Relaxed structures: P4/nmm WO3(001) on Cmc21 K2S3(010)

2 cells of WO3(001) on 1 of K2S3(010), with [1-10] along [100]; the film is strained by −2.0% and −3.0% in the plane and +2.3% along its normal. The learned potential PET-MAD placed the film on the substrate, for up to three pairs of terminations. DFT then relaxed up to 6 Å on each side of the interface, with the rest of the substrate held and the rest of the film rigid, and the same atoms of each slab alone.

The interface (16 K, 72 O, 24 S and 24 W atoms), relaxed in r2SCAN+rVV10:
136
Lattice="7.2722 0 0 0 7.3464 0 0 0 57.6" pbc="T T F"
K 7.259 7.215 7.027
K 3.628 2.218 7.179
S 1.964 4.879 7.627
S 5.305 4.864 7.635
S 3.638 6.049 8.062
S 7.269 2.369 8.98
S 1.675 1.192 9.425
S 5.589 1.197 9.421
K 0.001 5.654 10.023
K 3.631 3.748 10.296
K 3.636 0.01 11.764
K 0 2.042 12.063
S 1.663 4.859 12.612
S 5.609 4.859 12.612
S 0 6.037 13.062
S 3.636 2.363 13.933
S 1.973 1.186 14.384
S 5.3 1.186 14.384
K 3.636 5.715 14.932
K 0 3.683 15.232
K 0 0.01 16.699
K 3.636 2.042 16.999
S 1.973 4.859 17.548
S 5.3 4.859 17.548
S 3.636 6.037 17.998
S 0 2.363 18.869
S 1.663 1.186 19.319
S 5.609 1.186 19.319
K 0 5.715 19.868
K 3.639 3.674 20.186
K 3.644 7.271 21.577
K 0.055 2.099 21.944
S 1.684 4.927 22.532
S 5.599 4.87 22.521
S 7.256 6.087 22.898
S 3.681 2.294 23.657
S 5.283 1.117 24.08
S 2.015 1.355 24.329
K 3.59 5.729 25.061
K 7.258 3.847 25.177
O 4.873 3.348 26.301
O 1.205 6.342 26.253
O 6.858 2.695 28.05
W 4.977 3.031 27.985
W 1.327 6.557 27.951
O 3.236 6.335 28.053
O 1.623 1.098 28.205
O 4.699 1.14 28.172
O 3.11 3.241 28.344
O 6.755 6.923 28.288
O 1.059 4.735 28.403
O 5.274 4.847 28.484
W 1.338 2.88 28.747
W 4.964 6.697 28.742
O 5.02 2.899 30.302
O 1.385 6.63 30.298
O 1.256 2.821 30.463
O 4.879 6.761 30.457
W 4.983 2.935 32.046
W 1.347 6.622 32.041
O 1.631 1.1 32.378
O 4.683 1.099 32.382
O 6.793 2.631 32.385
O 3.157 3.23 32.382
O 1.047 4.772 32.382
O 5.267 4.773 32.378
O 3.157 6.305 32.385
O 6.793 6.903 32.382
W 1.336 2.945 32.7
W 4.972 6.618 32.7
O 4.976 2.937 34.334
O 1.34 6.61 34.334
O 1.338 2.937 34.441
O 4.974 6.611 34.441
W 4.976 2.946 36.074
W 1.34 6.619 36.074
O 1.631 1.1 36.389
O 4.683 1.099 36.394
O 6.793 2.631 36.397
O 3.157 3.23 36.394
O 1.047 4.772 36.394
O 5.267 4.773 36.389
O 3.157 6.305 36.397
O 6.793 6.903 36.394
W 1.336 2.945 36.712
W 4.972 6.618 36.712
O 4.976 2.937 38.346
O 1.34 6.61 38.346
O 1.338 2.937 38.453
O 4.974 6.611 38.453
W 4.976 2.946 40.086
W 1.34 6.619 40.086
O 1.631 1.1 40.401
O 4.683 1.099 40.406
O 6.793 2.631 40.409
O 3.157 3.23 40.405
O 1.047 4.772 40.406
O 5.267 4.773 40.401
O 3.157 6.305 40.409
O 6.793 6.903 40.405
W 1.336 2.945 40.723
W 4.972 6.618 40.723
O 4.976 2.937 42.358
O 1.34 6.61 42.358
O 1.338 2.937 42.465
O 4.974 6.611 42.465
W 4.976 2.946 44.098
W 1.34 6.619 44.098
O 1.631 1.1 44.413
O 4.683 1.099 44.417
O 6.793 2.631 44.421
O 3.157 3.23 44.417
O 1.047 4.772 44.417
O 5.267 4.773 44.413
O 3.157 6.305 44.421
O 6.793 6.903 44.417
W 1.336 2.945 44.735
W 4.972 6.618 44.735
O 1.339 2.936 46.473
O 4.979 2.935 46.454
O 1.343 6.608 46.454
O 4.975 6.609 46.473
W 4.981 2.942 48.164
W 1.344 6.615 48.164
O 1.635 1.073 48.602
O 4.687 1.128 48.618
O 6.763 2.636 48.637
O 3.194 3.233 48.633
O 5.271 4.747 48.602
O 1.051 4.801 48.618
O 3.127 6.309 48.637
O 6.83 6.906 48.633
W 1.342 2.943 48.949
W 4.979 6.616 48.949
O 1.346 2.928 50.632
O 4.982 6.601 50.632

The strained slab of P4/nmm WO3(001) alone (72 O and 24 W atoms), relaxed in r2SCAN+rVV10:
96
Lattice="7.2722 0 0 0 7.3464 0 0 0 38.4" pbc="T T F"
O 4.995 2.936 7.053
O 1.358 6.608 7.052
W 4.997 2.935 8.738
W 1.36 6.603 8.738
O 1.673 1.128 9.079
O 4.685 1.066 9.074
O 6.851 2.617 9.055
O 3.144 3.252 9.063
O 1.048 4.737 9.072
O 5.309 4.803 9.078
O 3.215 6.29 9.055
O 6.78 6.925 9.062
W 1.361 2.93 9.525
W 4.997 6.608 9.526
O 4.998 2.933 11.118
O 1.362 6.605 11.118
O 1.357 2.933 11.247
O 4.993 6.608 11.247
W 4.998 2.94 12.854
W 1.362 6.613 12.854
O 1.652 1.095 13.186
O 4.704 1.094 13.19
O 6.814 2.627 13.193
O 3.178 3.225 13.19
O 1.068 4.768 13.19
O 5.288 4.768 13.186
O 3.178 6.3 13.193
O 6.814 6.898 13.19
W 1.357 2.94 13.508
W 4.993 6.613 13.508
O 4.997 2.933 15.143
O 1.361 6.606 15.143
O 1.359 2.933 15.249
O 4.995 6.606 15.249
W 4.997 2.941 16.882
W 1.361 6.614 16.882
O 1.652 1.095 17.198
O 4.704 1.094 17.202
O 6.814 2.627 17.205
O 3.178 3.225 17.202
O 1.068 4.768 17.202
O 5.288 4.768 17.198
O 3.178 6.3 17.205
O 6.814 6.898 17.202
W 1.357 2.94 17.52
W 4.993 6.613 17.52
O 4.997 2.933 19.154
O 1.361 6.606 19.154
O 1.359 2.933 19.261
O 4.995 6.606 19.261
W 4.997 2.941 20.894
W 1.361 6.614 20.894
O 1.652 1.095 21.209
O 4.704 1.094 21.214
O 6.814 2.627 21.217
O 3.178 3.225 21.214
O 1.068 4.768 21.214
O 5.288 4.768 21.209
O 3.178 6.3 21.217
O 6.814 6.898 21.214
W 1.357 2.94 21.532
W 4.993 6.613 21.532
O 4.997 2.933 23.166
O 1.361 6.606 23.166
O 1.359 2.933 23.273
O 4.995 6.606 23.273
W 4.997 2.941 24.906
W 1.361 6.614 24.906
O 1.652 1.095 25.221
O 4.704 1.094 25.226
O 6.814 2.627 25.229
O 3.178 3.225 25.226
O 1.068 4.768 25.226
O 5.288 4.768 25.221
O 3.178 6.3 25.229
O 6.814 6.898 25.226
W 1.357 2.94 25.543
W 4.993 6.613 25.543
O 1.359 2.931 27.282
O 5 2.93 27.262
O 1.364 6.603 27.262
O 4.996 6.604 27.282
W 5.002 2.937 28.972
W 1.365 6.611 28.972
O 1.656 1.069 29.411
O 4.708 1.124 29.427
O 6.784 2.631 29.445
O 3.215 3.228 29.441
O 5.292 4.742 29.411
O 1.072 4.797 29.427
O 3.148 6.305 29.445
O 6.851 6.902 29.441
W 1.363 2.938 29.757
W 5 6.611 29.757
O 1.367 2.923 31.44
O 5.003 6.596 31.44

The interface (16 K, 72 O, 24 S and 24 W atoms), relaxed in r2SCAN+rVV10:
136
Lattice="7.2722 0 0 0 7.3464 0 0 0 60.48" pbc="T T F"
S 0.013 2.17 7.77
S 1.71 1.093 8.3
S 5.565 1.124 8.281
K 7.266 5.798 8.58
K 3.621 3.394 9.198
K 3.641 7.344 10.619
K 0.001 2.008 10.822
S 5.591 4.847 11.26
S 1.674 4.85 11.262
S 7.267 6.008 11.725
S 3.635 2.368 12.675
S 1.973 1.186 13.126
S 5.3 1.186 13.126
K 3.636 5.715 13.674
K 0 3.683 13.974
K 0 0.01 15.442
K 3.636 2.042 15.741
S 1.973 4.859 16.29
S 5.3 4.859 16.29
S 3.636 6.037 16.74
S 0 2.363 17.611
S 1.663 1.186 18.061
S 5.609 1.186 18.061
K 0 5.715 18.61
K 3.636 3.683 18.91
K 3.636 0.01 20.377
K 0 2.042 20.677
S 1.663 4.859 21.226
S 5.609 4.859 21.226
S -0.001 6.054 21.663
S 3.61 2.334 22.664
S 1.935 1.155 23.107
S 5.302 1.188 23.122
K 3.65 5.743 23.529
K 0.04 3.707 23.766
K 7.02 7.241 25.677
K 3.466 2.074 25.844
S 5.295 4.595 25.983
S 1.923 5.03 25.996
S 3.728 5.729 26.686
O 2.744 2.875 28.209
O 6.365 6.899 28.185
W 2.716 3.012 29.908
W 6.362 6.771 29.889
O 4.579 2.741 30.217
O 0.869 3.368 30.166
O 3.024 4.893 30.173
O 6.054 4.887 30.156
O 0.937 6.416 30.17
O 4.501 7.041 30.19
O 2.409 1.169 30.297
O 6.667 1.266 30.283
W 6.354 3.097 30.669
W 2.725 6.686 30.669
O 2.718 3.068 32.244
O 6.359 6.72 32.24
O 6.363 3.128 32.389
O 2.724 6.655 32.389
W 2.72 3.068 33.982
W 6.356 6.735 33.979
O 2.426 1.22 34.316
O 6.647 1.22 34.312
O 4.537 2.752 34.32
O 0.901 3.35 34.316
O 3.011 4.894 34.312
O 6.062 4.893 34.316
O 0.901 6.425 34.32
O 4.537 7.023 34.316
W 6.352 3.065 34.634
W 2.716 6.739 34.634
O 2.72 3.058 36.269
O 6.356 6.731 36.269
O 6.354 3.058 36.375
O 2.717 6.731 36.375
W 2.72 3.066 38.009
W 6.356 6.739 38.009
O 2.426 1.22 38.328
O 6.647 1.22 38.324
O 4.537 2.752 38.331
O 0.901 3.35 38.328
O 3.011 4.894 38.324
O 6.062 4.893 38.328
O 0.901 6.425 38.331
O 4.537 7.023 38.328
W 6.352 3.065 38.646
W 2.716 6.739 38.646
O 2.72 3.058 40.281
O 6.356 6.731 40.281
O 6.354 3.058 40.387
O 2.717 6.731 40.387
W 2.72 3.066 42.021
W 6.356 6.739 42.021
O 2.426 1.22 42.34
O 6.647 1.22 42.336
O 4.537 2.752 42.343
O 0.901 3.35 42.34
O 3.011 4.894 42.336
O 6.062 4.893 42.34
O 0.901 6.425 42.343
O 4.537 7.023 42.34
W 6.352 3.065 42.658
W 2.716 6.739 42.658
O 2.72 3.058 44.293
O 6.356 6.731 44.293
O 6.354 3.058 44.399
O 2.717 6.731 44.399
W 2.72 3.066 46.032
W 6.356 6.739 46.032
O 6.647 1.22 46.348
O 3.011 4.894 46.348
O 2.426 1.22 46.352
O 4.537 2.752 46.355
O 0.901 3.35 46.352
O 6.062 4.893 46.352
O 0.901 6.425 46.355
O 4.537 7.023 46.352
W 6.352 3.065 46.67
W 2.716 6.739 46.67
O 2.723 3.056 48.388
O 6.354 3.057 48.408
O 2.718 6.73 48.408
O 6.359 6.729 48.388
W 2.724 3.063 50.098
W 6.36 6.736 50.098
O 6.651 1.194 50.537
O 3.015 4.867 50.537
O 2.431 1.249 50.553
O 4.507 2.757 50.571
O 0.937 3.354 50.567
O 6.067 4.922 50.553
O 0.871 6.43 50.571
O 4.574 7.027 50.567
W 6.358 3.064 50.884
W 2.722 6.737 50.884
O 6.362 3.048 52.567
O 2.726 6.721 52.567
